Relaxed surfaces of GdSmCrNiSi4 (Pmmn)

Miller indices refer to the conventional cell with roughly a = 4.1 Å, b = 4.0 Å, c = 16.9 Å. A slab's termination, or an adsorbate's site, needn't be the most stable one. Unless it was free, the lattice is the bulk crystal's, which may come from another functional.

A (103) slab (16 Cr, 16 Gd, 16 Ni, 64 Si and 16 Sm atoms), relaxed in r2SCAN:
128
Lattice="4.0218 0 0 0 41.7302 0 0 0 29.7532" pbc="T T F"
Sm 1.005 8.113 7.941
Sm 1.005 28.978 7.941
Si 1.005 11.274 7.964
Si 1.005 32.139 7.964
Si 3.016 10.23 8.766
Si 3.016 31.095 8.766
Si 3.016 6.236 9.048
Si 3.016 27.101 9.048
Gd 3.016 13.287 9.111
Gd 3.016 34.152 9.111
Cr 3.016 16.819 9.305
Cr 3.016 37.684 9.305
Ni 1.005 5.442 9.76
Ni 1.005 26.307 9.76
Si 1.005 15.482 9.89
Si 1.005 36.347 9.89
Si 3.016 19.226 9.993
Si 3.016 40.091 9.993
Ni 3.016 8.393 10.11
Ni 3.016 29.258 10.11
Cr 1.005 17.928 10.735
Cr 1.005 38.793 10.735
Si 1.005 7.467 10.784
Si 1.005 28.332 10.784
Gd 1.005 0.305 10.88
Si 1.005 3.472 10.874
Gd 1.005 21.17 10.88
Si 1.005 24.337 10.874
Sm 1.005 10.545 11.067
Sm 1.005 31.41 11.067
Si 1.005 13.635 11.338
Si 1.005 34.5 11.338
Si 3.016 2.463 11.672
Si 3.016 23.328 11.672
Sm 3.016 5.543 12.088
Si 3.016 12.605 12.054
Sm 3.016 26.408 12.088
Si 3.016 33.47 12.054
Gd 3.016 15.74 12.326
Gd 3.016 36.605 12.326
Si 3.016 8.667 12.413
Si 3.016 29.532 12.413
Cr 3.016 19.106 12.492
Cr 3.016 39.971 12.492
Ni 1.005 7.729 13.063
Ni 1.005 28.594 13.063
Si 3.016 0.633 13.194
Si 3.016 21.498 13.194
Si 1.005 17.904 13.255
Si 1.005 38.769 13.255
Ni 3.016 10.77 13.396
Ni 3.016 31.635 13.396
Gd 1.005 2.765 14.101
Si 1.005 9.832 14.058
Cr 1.005 20.277 14.052
Gd 1.005 23.63 14.101
Si 1.005 30.697 14.058
Cr 1.005 41.142 14.052
Sm 1.005 12.933 14.336
Sm 1.005 33.798 14.336
Si 1.005 5.874 14.362
Si 1.005 26.739 14.362
Si 1.005 16.005 14.653
Si 1.005 36.87 14.653
Si 3.016 4.86 15.1
Si 3.016 25.725 15.1
Sm 3.016 7.933 15.417
Si 3.016 14.991 15.391
Sm 3.016 28.798 15.417
Si 3.016 35.856 15.391
Cr 3.016 0.588 15.701
Si 3.016 11.033 15.695
Gd 3.016 18.1 15.652
Cr 3.016 21.453 15.701
Si 3.016 31.898 15.695
Gd 3.016 38.965 15.652
Ni 1.005 10.095 16.357
Ni 1.005 30.96 16.357
Si 3.016 2.961 16.498
Si 3.016 23.826 16.498
Si 1.005 20.232 16.559
Si 1.005 41.097 16.559
Ni 3.016 13.136 16.691
Ni 3.016 34.001 16.691
Cr 1.005 1.76 17.261
Si 1.005 12.198 17.34
Cr 1.005 22.625 17.261
Si 1.005 33.063 17.34
Gd 1.005 5.125 17.427
Gd 1.005 25.99 17.427
Si 1.005 8.26 17.699
Sm 1.005 15.322 17.665
Si 1.005 29.126 17.699
Sm 1.005 36.188 17.665
Si 1.005 18.402 18.081
Si 1.005 39.267 18.081
Si 3.016 7.23 18.415
Si 3.016 28.095 18.415
Sm 3.016 10.32 18.686
Sm 3.016 31.185 18.686
Si 3.016 17.393 18.879
Gd 3.016 20.56 18.873
Si 3.016 38.258 18.879
Gd 3.016 41.425 18.873
Cr 3.016 2.938 19.018
Si 3.016 13.398 18.97
Cr 3.016 23.803 19.018
Si 3.016 34.263 18.97
Ni 1.005 12.472 19.644
Ni 1.005 33.337 19.644
Si 1.005 1.639 19.76
Si 1.005 22.504 19.76
Si 3.016 5.383 19.863
Si 3.016 26.248 19.863
Ni 3.016 15.423 19.993
Ni 3.016 36.288 19.993
Cr 1.005 4.046 20.449
Cr 1.005 24.911 20.449
Gd 1.005 7.579 20.642
Gd 1.005 28.444 20.642
Si 1.005 14.629 20.705
Si 1.005 35.494 20.705
Si 1.005 10.636 20.987
Si 1.005 31.501 20.987
Si 3.016 9.591 21.789
Sm 3.016 12.752 21.812
Si 3.016 30.456 21.789
Sm 3.016 33.617 21.812

A (112) slab (16 Cr, 16 Gd, 16 Ni, 64 Si and 16 Sm atoms, net moment 0.1 μB), relaxed in r2SCAN with the first 48 atoms held:
128
Lattice="5.7229 0 0 -0.1404 35.7159 0 0 0 26.3056" pbc="T T F"
Sm 4.327 9.312 11.192
Sm 4.257 27.17 11.192
Si 2.879 14.201 11.336
Si 2.809 32.059 11.336
Si 1.466 10.321 11.534
Si 1.396 28.179 11.534
Si 0.053 6.629 11.795
Si 2.914 6.645 11.8
Si -0.018 24.487 11.795
Si 2.844 24.503 11.8
Si 1.501 2.952 12.062
Si 1.431 20.81 12.062
Si 0.018 16.931 12.259
Si -0.053 34.789 12.259
Sm 4.362 3.962 12.403
Sm 4.292 21.82 12.403
Gd 2.949 0.225 12.649
Gd 2.879 18.083 12.649
Ni 1.501 5.107 12.79
Ni 1.431 22.965 12.79
Si 0.088 1.309 13.016
Si 0.018 19.167 13.016
Cr 1.466 15.113 13.155
Cr 4.327 15.101 13.151
Cr 1.396 32.971 13.155
Cr 4.257 32.959 13.151
Si 0.053 11.048 13.29
Si -0.018 28.906 13.29
Ni 4.362 7.25 13.515
Ni 4.292 25.108 13.515
Gd 2.914 12.132 13.657
Gd 2.844 29.99 13.657
Sm 1.501 8.395 13.903
Sm 1.431 26.253 13.903
Si 0.053 13.284 14.046
Si -0.018 31.142 14.046
Si 4.362 9.404 14.244
Si 4.292 27.262 14.244
Si 0.088 5.728 14.511
Si 2.949 5.712 14.505
Si 0.018 23.586 14.511
Si 2.879 23.57 14.505
Si 4.398 2.036 14.772
Si 4.327 19.894 14.772
Si 2.914 16.014 14.97
Si 2.844 33.872 14.97
Sm 1.536 3.045 15.113
Sm 1.466 20.903 15.113
Si 0.09 12.672 7.821
Cr 1.398 16.816 7.948
Cr 4.272 16.8 7.919
Si 0.038 30.693 7.924
Gd 2.854 13.795 8.3
Gd 2.793 31.82 8.392
Ni 4.312 8.892 8.488
Si -0.009 14.862 8.545
Ni 4.239 26.83 8.474
Sm 1.339 28.094 8.531
Sm 1.417 10.156 8.552
Si 4.17 29.084 8.639
Si 4.246 11.138 8.672
Si -0.082 32.858 8.707
Si 0.137 25.386 9.13
Si 2.632 25.393 9.135
Si 0.213 7.465 9.169
Si 2.704 7.475 9.174
Si 4.347 21.735 9.35
Si 4.417 3.793 9.369
Si 2.868 17.956 9.604
Si 2.792 35.679 9.603
Sm 1.449 4.805 9.719
Sm 1.378 22.737 9.716
Gd 0.031 1.098 10.003
Ni 4.314 6.007 10
Gd -0.041 19.075 10.018
Ni 4.243 23.931 9.983
Si 2.894 2.215 10.19
Si 2.822 20.191 10.19
Cr 1.414 16.016 10.372
Cr 4.329 16.015 10.363
Cr 1.363 33.879 10.422
Cr 4.238 33.881 10.421
Si 2.909 11.928 10.58
Si 2.84 29.8 10.574
Gd 0.022 13.013 10.948
Ni 1.46 8.196 10.973
Ni 1.388 26.056 10.957
Gd -0.051 30.866 10.993
Ni 4.403 4.161 15.333
Gd 0.051 17.207 15.313
Ni 4.335 22.016 15.349
Gd -0.022 35.06 15.358
Si 2.955 0.428 15.726
Si 2.883 18.273 15.731
Cr 1.485 14.192 15.884
Cr 4.359 14.193 15.883
Cr 1.394 32.058 15.942
Cr 4.309 32.057 15.934
Si 2.969 10.142 16.116
Si 2.901 27.881 16.116
Ni 1.55 6.35 16.306
Gd 0.11 11.258 16.302
Ni 1.48 24.142 16.323
Gd 0.041 28.998 16.287
Sm 4.415 7.552 16.587
Sm 4.345 25.336 16.59
Si 2.931 12.394 16.703
Si 2.855 30.116 16.702
Si 1.446 8.564 16.936
Si 1.376 26.338 16.956
Si 3.159 4.882 17.131
Si 5.65 4.891 17.136
Si 3.091 22.68 17.171
Si 5.586 22.687 17.176
Si 1.617 1.219 17.634
Si 0.082 15.215 17.598
Si 1.553 18.988 17.667
Sm 4.446 2.201 17.754
Ni 1.551 3.464 17.818
Sm 4.384 19.979 17.774
Ni 1.484 21.242 17.832
Si 0.009 33.21 17.761
Gd 2.93 16.253 17.913
Gd 2.869 34.278 18.006
Si -0.038 17.38 18.381
Cr 1.451 31.272 18.387
Cr 4.325 31.257 18.358
Si -0.09 35.4 18.484

A (001) slab (8 Cr, 8 Gd, 8 Ni, 32 Si and 8 Sm atoms, net moment 0.2 μB), relaxed in r2SCAN with the first 48 atoms held:
64
Lattice="5.7229 0 0 0.0702 5.7225 0 0 0 49.2925" pbc="T T F"
Si 1.431 0 12.378
Si 4.292 0 12.395
Si 1.466 2.861 12.395
Si 4.327 2.861 12.378
Ni 0.018 1.431 13.518
Ni 2.914 4.292 13.518
Sm 2.879 1.431 14.727
Sm 0.053 4.292 14.727
Si 0.018 1.431 15.792
Si 2.914 4.292 15.792
Si 1.431 0 17.044
Si 4.327 2.861 17.044
Gd 4.292 0 18.188
Gd 1.466 2.861 18.188
Si 1.431 0 19.404
Si 4.327 2.861 19.404
Cr 2.879 1.431 20.838
Cr 0.053 4.292 20.838
Cr 0.018 1.431 20.851
Cr 2.914 4.292 20.851
Si 4.292 0 22.286
Si 1.466 2.861 22.286
Gd 1.431 0 23.502
Gd 4.327 2.861 23.502
Si 4.292 0 24.646
Si 1.466 2.861 24.646
Si 2.879 1.431 25.898
Si 0.053 4.292 25.898
Sm 0.018 1.431 26.963
Sm 2.914 4.292 26.963
Ni 2.879 1.431 28.172
Ni 0.053 4.292 28.172
Si 1.431 0 29.295
Si 4.292 0 29.311
Si 1.466 2.861 29.311
Si 4.327 2.861 29.295
Ni 0.018 1.431 30.434
Ni 2.914 4.292 30.434
Sm 2.879 1.431 31.643
Sm 0.053 4.292 31.643
Si 0.018 1.431 32.708
Si 2.914 4.292 32.708
Si 1.431 0 33.96
Si 4.327 2.861 33.96
Gd 4.292 0 35.104
Gd 1.466 2.861 35.104
Si 1.431 0 36.32
Si 4.327 2.861 36.32
Si 4.292 0 7.693
Si 2.973 1.335 8.99
Si 5.681 4.387 8.99
Sm 0.07 1.483 10.011
Sm 2.862 4.24 10.011
Ni 2.892 1.417 11.275
Ni 5.762 4.305 11.275
Cr 2.901 1.408 37.767
Cr 5.708 1.398 37.791
Cr 2.947 4.324 37.791
Cr 5.753 4.314 37.767
Si 1.466 2.861 39.205
Si 4.292 0 39.379
Gd 1.431 0 40.416
Gd 4.327 2.861 40.416
Si 1.466 2.861 41.518

A (105) slab (16 Cr, 16 Gd, 16 Ni, 64 Si and 16 Sm atoms), relaxed in r2SCAN:
128
Lattice="4.0218 0 0 0 52.937 0 0 0 24.5803" pbc="T T F"
Si 1.005 25.828 7.722
Si 1.005 52.297 7.722
Si 3.016 4.624 7.867
Cr 3.016 18.029 7.915
Si 3.016 31.093 7.867
Cr 3.016 44.498 7.915
Si 1.005 12.34 7.981
Si 3.016 20.538 7.971
Si 1.005 38.809 7.981
Si 3.016 47.006 7.971
Sm 3.016 1.579 8.236
Sm 3.016 28.048 8.236
Ni 3.016 6.896 8.268
Ni 3.016 33.364 8.268
Gd 1.005 22.652 8.364
Gd 1.005 49.12 8.364
Ni 1.005 3.852 8.615
Sm 1.005 9.207 8.608
Gd 3.016 14.552 8.603
Si 3.016 24.929 8.577
Ni 1.005 30.321 8.615
Sm 1.005 35.676 8.608
Gd 3.016 41.021 8.603
Si 3.016 51.397 8.577
Si 1.005 16.884 8.829
Si 1.005 43.353 8.829
Si 1.005 6.129 8.862
Si 1.005 32.598 8.862
Si 3.016 11.527 9.029
Cr 1.005 19.463 9.015
Si 3.016 37.995 9.029
Cr 1.005 45.931 9.015
Si 1.005 2.439 10.332
Si 3.016 7.772 10.346
Si 1.005 28.908 10.332
Si 3.016 34.241 10.346
Cr 3.016 21.044 10.417
Cr 3.016 47.513 10.417
Si 3.016 23.527 10.524
Si 3.016 49.996 10.524
Si 1.005 15.434 10.675
Si 1.005 41.902 10.675
Ni 3.016 10.06 10.784
Ni 3.016 36.528 10.784
Sm 3.016 4.676 10.879
Gd 1.005 25.801 10.887
Sm 3.016 31.144 10.879
Gd 1.005 52.27 10.887
Ni 1.005 7 11.147
Gd 3.016 17.746 11.108
Ni 1.005 33.469 11.147
Gd 3.016 44.214 11.108
Sm 1.005 12.365 11.171
Sm 1.005 38.833 11.171
Si 3.016 1.613 11.281
Si 3.016 28.082 11.281
Si 1.005 20.075 11.454
Si 1.005 46.543 11.454
Si 1.005 9.289 11.621
Si 3.016 14.605 11.636
Cr 1.005 22.564 11.629
Si 1.005 35.757 11.621
Si 3.016 41.073 11.636
Cr 1.005 49.032 11.629
Si 1.005 5.601 12.944
Si 1.005 32.07 12.944
Si 3.016 10.917 12.959
Cr 3.016 24.111 12.951
Si 3.016 37.386 12.959
Cr 3.016 50.579 12.951
Si 3.016 0.131 13.127
Si 3.016 26.599 13.127
Si 1.005 18.592 13.299
Si 1.005 45.061 13.299
Sm 3.016 7.841 13.41
Ni 3.016 13.205 13.433
Sm 3.016 34.31 13.41
Ni 3.016 39.674 13.433
Gd 1.005 2.46 13.472
Gd 1.005 28.928 13.472
Sm 1.005 15.53 13.702
Gd 3.016 20.873 13.693
Sm 1.005 41.999 13.702
Gd 3.016 47.341 13.693
Ni 1.005 10.146 13.796
Ni 1.005 36.614 13.796
Si 3.016 4.772 13.905
Si 3.016 31.241 13.905
Si 1.005 23.147 14.056
Si 1.005 49.615 14.056
Si 1.005 12.433 14.235
Si 3.016 17.766 14.249
Cr 1.005 25.63 14.163
Si 1.005 38.902 14.235
Si 3.016 44.235 14.249
Cr 1.005 52.099 14.163
Cr 3.016 0.743 15.566
Si 1.005 8.679 15.552
Cr 3.016 27.211 15.566
Si 1.005 35.147 15.552
Si 3.016 14.077 15.719
Si 3.016 40.545 15.719
Si 3.016 3.321 15.751
Si 3.016 29.79 15.751
Gd 1.005 5.654 15.977
Sm 3.016 10.999 15.972
Ni 3.016 16.354 15.965
Si 1.005 21.745 16.003
Gd 1.005 32.122 15.977
Sm 3.016 37.467 15.972
Ni 3.016 42.822 15.965
Si 1.005 48.214 16.003
Gd 3.016 24.022 16.216
Gd 3.016 50.491 16.216
Ni 1.005 13.31 16.312
Sm 1.005 18.626 16.344
Ni 1.005 39.778 16.312
Sm 1.005 45.095 16.344
Si 3.016 7.866 16.6
Si 1.005 26.136 16.609
Si 3.016 34.334 16.6
Si 1.005 52.605 16.609
Cr 1.005 2.176 16.665
Si 1.005 15.582 16.714
Cr 1.005 28.645 16.665
Si 1.005 42.05 16.714
Si 3.016 20.846 16.858
Si 3.016 47.314 16.858

A (010) slab (12 Cr, 12 Gd, 12 Ni, 48 Si and 12 Sm atoms), relaxed in r2SCAN:
96
Lattice="4.0715 0 0 0 33.8325 0 0 0 25.5145" pbc="T T F"
Si 3.054 1.59 7.738
Si 3.054 3.919 7.662
Sm 1.018 6.208 7.727
Si 3.054 8.47 7.669
Si 1.018 11.921 7.716
Si 3.054 18.507 7.738
Si 3.054 20.835 7.662
Sm 1.018 23.124 7.727
Si 3.054 25.386 7.669
Si 1.018 28.838 7.716
Cr 1.018 0.107 7.803
Ni 1.018 9.595 7.769
Cr 1.018 17.023 7.803
Ni 1.018 26.512 7.769
Gd 3.054 14.137 7.881
Gd 3.054 31.053 7.881
Cr 3.054 0.005 9.684
Gd 1.018 2.726 9.723
Si 3.054 5.078 9.719
Ni 3.054 7.336 9.747
Si 1.018 8.454 9.709
Sm 3.054 10.777 9.703
Si 1.018 15.438 9.721
Cr 3.054 16.921 9.684
Gd 1.018 19.642 9.723
Si 3.054 21.994 9.719
Ni 3.054 24.252 9.747
Si 1.018 25.37 9.709
Sm 3.054 27.693 9.703
Si 1.018 32.354 9.721
Si 1.018 13.074 9.76
Si 1.018 29.991 9.76
Si 3.054 1.44 11.737
Si 3.054 3.813 11.74
Sm 1.018 6.154 11.749
Ni 1.018 9.585 11.725
Cr 1.018 16.911 11.737
Si 3.054 18.356 11.737
Si 3.054 20.729 11.74
Sm 1.018 23.071 11.749
Ni 1.018 26.501 11.725
Cr 1.018 33.828 11.737
Si 3.054 8.459 11.765
Si 1.018 11.843 11.777
Gd 3.054 14.268 11.763
Si 3.054 25.376 11.765
Si 1.018 28.759 11.777
Gd 3.054 31.185 11.763
Si 3.054 5.073 13.738
Si 1.018 8.457 13.749
Si 3.054 21.989 13.738
Si 1.018 25.373 13.749
Cr 3.054 0.005 13.778
Gd 1.018 2.648 13.752
Ni 3.054 7.332 13.79
Sm 3.054 10.762 13.766
Si 1.018 13.104 13.775
Si 1.018 15.476 13.777
Cr 3.054 16.921 13.778
Gd 1.018 19.564 13.752
Ni 3.054 24.248 13.79
Sm 3.054 27.678 13.766
Si 1.018 30.02 13.775
Si 1.018 32.393 13.777
Si 3.054 1.478 15.793
Si 3.054 3.842 15.755
Sm 1.018 6.139 15.812
Si 3.054 8.463 15.806
Ni 1.018 9.581 15.767
Si 1.018 11.838 15.796
Gd 3.054 14.191 15.791
Cr 1.018 16.911 15.83
Si 3.054 18.395 15.793
Si 3.054 20.758 15.755
Sm 1.018 23.055 15.812
Si 3.054 25.379 15.806
Ni 1.018 26.497 15.767
Si 1.018 28.754 15.796
Gd 3.054 31.107 15.791
Cr 1.018 33.828 15.83
Gd 1.018 2.779 17.634
Gd 1.018 19.696 17.634
Ni 3.054 7.321 17.746
Cr 3.054 16.809 17.711
Ni 3.054 24.237 17.746
Cr 3.054 33.726 17.711
Si 3.054 4.995 17.798
Si 1.018 8.447 17.846
Sm 3.054 10.708 17.788
Si 1.018 15.326 17.777
Si 3.054 21.911 17.798
Si 1.018 25.363 17.846
Sm 3.054 27.625 17.788
Si 1.018 32.242 17.777
Si 1.018 12.997 17.853
Si 1.018 29.914 17.853

A (101) slab (12 Cr, 12 Gd, 12 Ni, 48 Si and 12 Sm atoms), relaxed in r2SCAN:
96
Lattice="4.0218 0 0 0 34.7987 0 0 0 26.5995" pbc="T T F"
Sm 1.005 10.064 7.939
Sm 1.005 27.463 7.939
Gd 1.005 1.831 7.986
Gd 1.005 19.231 7.986
Si 3.016 7.936 8.296
Si 3.016 25.335 8.296
Cr 3.016 16.692 8.492
Cr 3.016 34.091 8.492
Ni 1.005 6.948 8.665
Si 1.005 15.265 8.657
Ni 1.005 24.347 8.665
Si 1.005 32.665 8.657
Si 1.005 4.702 8.899
Si 1.005 22.101 8.899
Si 1.005 12.963 9.011
Si 1.005 30.363 9.011
Si 3.016 3.502 9.384
Si 3.016 20.901 9.384
Si 3.016 11.771 9.505
Si 3.016 29.171 9.505
Si 3.016 1.231 10.058
Ni 3.016 9.58 10.068
Si 3.016 18.63 10.058
Ni 3.016 26.979 10.068
Cr 1.005 17.168 10.343
Cr 1.005 34.567 10.343
Si 1.005 8.45 10.373
Si 1.005 25.849 10.373
Sm 3.016 6.187 10.856
Gd 3.016 14.561 10.939
Sm 3.016 23.586 10.856
Gd 3.016 31.96 10.939
Gd 1.005 2.858 11.703
Gd 1.005 20.257 11.703
Sm 1.005 11.221 11.761
Sm 1.005 28.62 11.761
Cr 3.016 0.242 12.334
Si 3.016 8.949 12.31
Cr 3.016 17.642 12.334
Si 3.016 26.349 12.31
Ni 1.005 7.834 12.581
Si 1.005 16.218 12.644
Ni 1.005 25.234 12.581
Si 1.005 33.617 12.644
Si 1.005 5.629 13.082
Si 1.005 23.028 13.082
Si 1.005 13.927 13.172
Si 1.005 31.326 13.172
Si 3.016 4.425 13.428
Si 3.016 21.825 13.428
Si 3.016 12.723 13.517
Si 3.016 30.122 13.517
Si 3.016 2.135 13.955
Ni 3.016 10.518 14.018
Si 3.016 19.534 13.955
Ni 3.016 27.917 14.018
Cr 1.005 0.711 14.265
Si 1.005 9.403 14.289
Cr 1.005 18.11 14.265
Si 1.005 26.802 14.289
Sm 3.016 7.131 14.839
Sm 3.016 24.531 14.839
Gd 3.016 15.495 14.897
Gd 3.016 32.894 14.897
Gd 1.005 3.791 15.661
Sm 1.005 12.165 15.744
Gd 1.005 21.191 15.661
Sm 1.005 29.565 15.744
Si 3.016 9.902 16.227
Si 3.016 27.301 16.227
Cr 3.016 1.184 16.257
Cr 3.016 18.584 16.257
Ni 1.005 8.772 16.531
Si 1.005 17.121 16.541
Ni 1.005 26.171 16.531
Si 1.005 34.52 16.541
Si 1.005 6.581 17.094
Si 1.005 23.98 17.094
Si 1.005 14.85 17.216
Si 1.005 32.249 17.216
Si 3.016 5.389 17.588
Si 3.016 22.788 17.588
Si 3.016 13.65 17.701
Si 3.016 31.05 17.701
Si 3.016 3.087 17.943
Ni 3.016 11.404 17.934
Si 3.016 20.486 17.943
Ni 3.016 28.803 17.934
Cr 1.005 1.661 18.108
Cr 1.005 19.06 18.108
Si 1.005 10.417 18.303
Si 1.005 27.816 18.303
Gd 3.016 16.521 18.613
Gd 3.016 33.92 18.613
Sm 3.016 8.288 18.66
Sm 3.016 25.688 18.66

A (011) slab (12 Cr, 12 Gd, 12 Ni, 48 Si and 12 Sm atoms), relaxed in r2SCAN:
96
Lattice="4.0715 0 0 0 34.7756 0 0 0 27.9256" pbc="T T F"
Gd 3.054 2.987 7.966
Gd 3.054 20.374 7.966
Si 1.018 5.121 8.274
Si 1.018 22.509 8.274
Ni 1.018 7.37 8.857
Ni 1.018 24.757 8.857
Si 3.054 8.479 9.01
Si 3.054 25.866 9.01
Cr 3.054 17.168 9.235
Cr 3.054 34.556 9.235
Si 1.018 1.241 9.278
Si 1.018 18.629 9.278
Sm 1.018 10.658 9.602
Sm 1.018 28.046 9.602
Si 1.018 3.498 9.99
Si 1.018 20.886 9.99
Si 3.054 12.896 10.051
Si 3.054 30.284 10.051
Sm 3.054 5.76 10.461
Sm 3.054 23.147 10.461
Si 3.054 15.138 10.695
Si 3.054 32.526 10.695
Si 1.018 8.019 11.011
Cr 1.018 16.666 10.962
Si 1.018 25.407 11.011
Cr 1.018 34.054 10.962
Ni 3.054 9.106 11.297
Ni 3.054 26.493 11.297
Gd 3.054 1.909 11.654
Gd 3.054 19.297 11.654
Si 3.054 11.311 11.795
Si 3.054 28.699 11.795
Si 1.018 4.24 12.234
Si 1.018 21.628 12.234
Gd 1.018 13.606 12.357
Gd 1.018 30.994 12.357
Ni 1.018 6.447 12.703
Ni 1.018 23.835 12.703
Si 3.054 7.532 12.993
Cr 3.054 16.215 12.959
Si 3.054 24.92 12.993
Cr 3.054 33.603 12.959
Si 1.018 0.239 13.292
Si 1.018 17.627 13.292
Sm 1.018 9.778 13.519
Sm 1.018 27.166 13.519
Si 1.018 2.537 13.87
Si 1.018 19.924 13.87
Si 3.054 12.06 14.056
Si 3.054 29.448 14.056
Sm 3.054 4.819 14.407
Sm 3.054 22.207 14.407
Si 3.054 14.358 14.634
Si 3.054 31.746 14.634
Si 1.018 7.065 14.932
Si 1.018 24.452 14.932
Cr 1.018 15.77 14.967
Cr 1.018 33.157 14.967
Ni 3.054 8.15 15.222
Ni 3.054 25.538 15.222
Gd 3.054 0.991 15.569
Gd 3.054 18.379 15.569
Si 3.054 10.357 15.691
Si 3.054 27.744 15.691
Si 1.018 3.286 16.13
Si 1.018 20.674 16.13
Gd 1.018 12.688 16.271
Gd 1.018 30.076 16.271
Ni 1.018 5.491 16.629
Ni 1.018 22.879 16.629
Si 3.054 6.578 16.914
Si 3.054 23.965 16.914
Cr 3.054 15.319 16.963
Cr 3.054 32.706 16.963
Si 1.018 16.847 17.231
Si 1.018 34.235 17.231
Sm 1.018 8.837 17.465
Sm 1.018 26.225 17.465
Si 1.018 1.701 17.875
Si 3.054 11.099 17.935
Si 1.018 19.089 17.875
Si 3.054 28.487 17.935
Sm 3.054 3.939 18.323
Sm 3.054 21.327 18.323
Si 3.054 13.356 18.648
Si 3.054 30.744 18.648
Cr 1.018 14.817 18.69
Cr 1.018 32.205 18.69
Si 1.018 6.118 18.915
Si 1.018 23.506 18.915
Ni 3.054 7.227 19.068
Ni 3.054 24.615 19.068
Si 3.054 9.476 19.652
Si 3.054 26.864 19.652
Gd 1.018 11.61 19.959
Gd 1.018 28.998 19.959

A (100) slab (12 Cr, 12 Gd, 12 Ni, 48 Si and 12 Sm atoms), relaxed in r2SCAN:
96
Lattice="4.0218 0 0 0 33.8325 0 0 0 25.6387" pbc="T T F"
Si 1.005 3.851 7.556
Si 3.016 5.129 7.561
Si 1.005 20.768 7.556
Si 3.016 22.045 7.561
Si 1.005 1.54 7.715
Si 1.005 8.463 7.679
Si 1.005 18.456 7.715
Si 1.005 25.379 7.679
Ni 3.016 7.386 7.789
Sm 3.016 10.667 7.766
Ni 3.016 24.303 7.789
Sm 3.016 27.583 7.766
Cr 3.016 0.082 7.853
Gd 1.005 14.269 7.916
Cr 3.016 16.998 7.853
Gd 1.005 31.186 7.916
Cr 1.005 0.014 9.745
Sm 1.005 6.136 9.736
Si 1.005 11.84 9.709
Cr 1.005 16.93 9.745
Sm 1.005 23.052 9.736
Si 1.005 28.756 9.709
Gd 3.016 2.697 9.765
Si 3.016 8.464 9.776
Ni 1.005 9.594 9.79
Si 3.016 13.076 9.754
Si 3.016 15.44 9.8
Gd 3.016 19.613 9.765
Si 3.016 25.381 9.776
Ni 1.005 26.51 9.79
Si 3.016 29.992 9.754
Si 3.016 32.356 9.8
Si 1.005 1.458 11.793
Si 1.005 3.811 11.769
Si 3.016 5.064 11.773
Ni 3.016 7.324 11.785
Si 1.005 8.473 11.824
Sm 3.016 10.803 11.802
Gd 1.005 14.235 11.812
Cr 3.016 16.912 11.812
Si 1.005 18.375 11.793
Si 1.005 20.728 11.769
Si 3.016 21.98 11.773
Ni 3.016 24.24 11.785
Si 1.005 25.39 11.824
Sm 3.016 27.719 11.802
Gd 1.005 31.152 11.812
Cr 3.016 33.828 11.812
Cr 1.005 0.004 13.827
Gd 3.016 2.681 13.827
Sm 1.005 6.113 13.837
Si 3.016 8.443 13.815
Si 3.016 15.458 13.845
Cr 1.005 16.921 13.827
Gd 3.016 19.597 13.827
Sm 1.005 23.03 13.837
Si 3.016 25.359 13.815
Si 3.016 32.374 13.845
Ni 1.005 9.592 13.854
Si 1.005 11.853 13.866
Si 3.016 13.105 13.87
Ni 1.005 26.509 13.854
Si 1.005 28.769 13.866
Si 3.016 30.021 13.87
Si 1.005 1.476 15.839
Ni 3.016 7.323 15.849
Si 1.005 18.393 15.839
Ni 3.016 24.239 15.849
Si 1.005 3.84 15.884
Si 3.016 5.076 15.93
Si 1.005 8.452 15.862
Sm 3.016 10.78 15.902
Gd 1.005 14.219 15.874
Cr 3.016 16.902 15.893
Si 1.005 20.757 15.884
Si 3.016 21.992 15.93
Si 1.005 25.368 15.862
Sm 3.016 27.697 15.902
Gd 1.005 31.136 15.874
Cr 3.016 33.818 15.893
Gd 3.016 2.647 17.723
Gd 3.016 19.563 17.723
Ni 1.005 9.53 17.85
Cr 1.005 16.834 17.786
Ni 1.005 26.446 17.85
Cr 1.005 33.751 17.786
Sm 1.005 6.249 17.872
Si 3.016 15.377 17.924
Sm 1.005 23.165 17.872
Si 3.016 32.293 17.924
Si 3.016 8.453 17.96
Si 3.016 25.369 17.96
Si 1.005 11.787 18.077
Si 3.016 13.065 18.083
Si 1.005 28.703 18.077
Si 3.016 29.981 18.083
